Relaxed crystal structures

PbLaCuS3 (Pnma), relaxed in r2SCAN+rVV10:
{"group": "Pnma", "cell": {"a": 8.056, "b": 4.117, "c": 15.898}, "sites": [["Pb", "4c", 0.0885, 0.25, 0.2209], ["La", "4c", 0.2487, 0.25, 0.9593], ["Cu", "4c", 0.1257, 0.25, 0.6313], ["S", "4c", 0.0085, 0.25, 0.4009], ["S", "4c", 0.182, 0.25, 0.7777], ["S", "4c", 0.3785, 0.25, 0.5638]]}

NaCuHfSe3 (Pnma), relaxed in r2SCAN+rVV10:
{"group": "Pnma", "cell": {"a": 13.364, "b": 3.81, "c": 10.22}, "sites": [["Na", "4c", 0.2269, 0.25, 0.0441], ["Cu", "4c", 0.4922, 0.25, 0.5899], ["Hf", "4c", 0.0106, 0.25, 0.3222], ["Se", "4c", 0.1038, 0.25, 0.564], ["Se", "4c", 0.3609, 0.25, 0.7532], ["Se", "4c", 0.3934, 0.25, 0.3799]]}

SrPrCuSe3 (Pnma), relaxed in r2SCAN+rVV10:
{"group": "Pnma", "cell": {"a": 11.037, "b": 4.149, "c": 13.436}, "sites": [["Sr", "4c", 0.2138, 0.25, 0.0017], ["Pr", "4c", 0.4825, 0.25, 0.7655], ["Cu", "4c", 0.2657, 0.25, 0.2787], ["Se", "4c", 0.1033, 0.25, 0.4025], ["Se", "4c", 0.2395, 0.25, 0.672], ["Se", "4c", 0.4482, 0.25, 0.3841]]}

NaCuTiS3 (Pnma), relaxed in r2SCAN+rVV10:
{"group": "Pnma", "cell": {"a": 12.703, "b": 3.558, "c": 9.544}, "sites": [["Na", "4c", 0.2331, 0.25, 0.0425], ["Cu", "4c", 0.4881, 0.25, 0.5946], ["Ti", "4c", 0.0123, 0.25, 0.326], ["S", "4c", 0.0959, 0.25, 0.5656], ["S", "4c", 0.3638, 0.25, 0.761], ["S", "4c", 0.3994, 0.25, 0.3725]]}

BaLaCuS3 (Pnma), relaxed in r2SCAN+rVV10:
{"group": "Pnma", "cell": {"a": 11.313, "b": 4.223, "c": 11.766}, "sites": [["Ba", "4c", 0.1831, 0.25, 0.0084], ["La", "4c", 0.0117, 0.25, 0.6811], ["Cu", "4c", 0.2534, 0.25, 0.2913], ["S", "4c", 0.1127, 0.25, 0.4408], ["S", "4c", 0.2753, 0.25, 0.7054], ["S", "4c", 0.4487, 0.25, 0.3503]]}

PbYCuS3 (Pnma), relaxed in r2SCAN+rVV10:
{"group": "Pnma", "cell": {"a": 10.225, "b": 3.903, "c": 12.868}, "sites": [["Pb", "4c", 0.2211, 0.25, -0.0003], ["Y", "4c", 0.4827, 0.25, 0.24], ["Cu", "4c", 0.2649, 0.25, 0.7199], ["S", "4c", 0.0908, 0.25, 0.6063], ["S", "4c", 0.2369, 0.25, 0.3252], ["S", "4c", 0.452, 0.25, 0.6175]]}

PbTbCuSe3 (Pnma), relaxed in r2SCAN+rVV10:
{"group": "Pnma", "cell": {"a": 10.581, "b": 4.038, "c": 13.448}, "sites": [["Pb", "4c", 0.224, 0.25, 0.0044], ["Tb", "4c", 0.4821, 0.25, 0.2426], ["Cu", "4c", 0.2625, 0.25, 0.7202], ["Se", "4c", 0.0869, 0.25, 0.6042], ["Se", "4c", 0.2359, 0.25, 0.3292], ["Se", "4c", 0.4511, 0.25, 0.6138]]}

SrNdCuS3 (Pnma), relaxed in r2SCAN+rVV10:
{"group": "Pnma", "cell": {"a": 10.62, "b": 3.991, "c": 12.806}, "sites": [["Sr", "4c", 0.2084, 0.25, 0.004], ["Nd", "4c", 0.484, 0.25, 0.7708], ["Cu", "4c", 0.2675, 0.25, 0.2784], ["S", "4c", 0.1079, 0.25, 0.4027], ["S", "4c", 0.2425, 0.25, 0.6753], ["S", "4c", 0.4498, 0.25, 0.3793]]}
